Relaxed crystal structures

Li3Sm3Te2O12 (Ia-3d), relaxed in HSE06:
{"group": "Ia-3d", "cell": {"a": 12.449}, "sites": [["Li", "24d", 0.375, 0, 0.25], ["Sm", "24c", 0.125, 0, 0.25], ["Te", "16a", 0, 0, 0], ["O", "96h", 0.0267, 0.0505, 0.6436]]}

Li3Y3Te2O12 (Ia-3d), relaxed in HSE06:
{"group": "Ia-3d", "cell": {"a": 12.259}, "sites": [["Li", "24d", 0.375, 0, 0.25], ["Y", "24c", 0.125, 0, 0.25], ["Te", "16a", 0, 0, 0], ["O", "96h", 0.0258, 0.0523, 0.6455]]}

Li3Y3W2O12 (Ia-3d), relaxed in HSE06:
{"group": "Ia-3d", "cell": {"a": 12.176}, "sites": [["Li", "24d", 0.375, 0, 0.25], ["Y", "24c", 0.125, 0, 0.25], ["W", "16a", 0, 0, 0], ["O", "96h", 0.0273, 0.0537, 0.6452]]}

Li3Y3W2O12 (Ia-3d), relaxed in r2SCAN:
{"group": "Ia-3d", "cell": {"a": 12.191}, "sites": [["Li", "24d", 0.375, 0, 0.25], ["Y", "24c", 0.125, 0, 0.25], ["W", "16a", 0, 0, 0], ["O", "96h", 0.0278, 0.0543, 0.6455]]}

Li3Y3Se2O12 (Ia-3d), relaxed in HSE06:
{"group": "Ia-3d", "cell": {"a": 11.971}, "sites": [["Li", "24d", 0.375, 0, 0.25], ["Y", "24c", 0.125, 0, 0.25], ["Se", "16a", 0, 0, 0], ["O", "96h", 0.0266, 0.0475, 0.6396]]}

Li3Lu3Te2O12 (Ia-3d), relaxed in HSE06:
{"group": "Ia-3d", "cell": {"a": 12.153}, "sites": [["Li", "24d", 0.375, 0, 0.25], ["Lu", "24c", 0.125, 0, 0.25], ["Te", "16a", 0, 0, 0], ["O", "96h", 0.0255, 0.0535, 0.6464]]}

Li3La3Te2O12 (Ia-3d), relaxed in HSE06:
{"group": "Ia-3d", "cell": {"a": 12.731}, "sites": [["Li", "24d", 0.375, 0, 0.25], ["La", "24c", 0.125, 0, 0.25], ["Te", "16a", 0, 0, 0], ["O", "96h", 0.0273, 0.0475, 0.6412]]}

Li3Al2(AsO4)3 (Ia-3d), relaxed in HSE06:
{"group": "Ia-3d", "cell": {"a": 11.74}, "sites": [["As", "24d", 0.375, 0, 0.25], ["Li", "24c", 0.125, 0, 0.25], ["Al", "16a", 0, 0, 0], ["O", "96h", 0.0335, 0.0477, 0.6504]]}
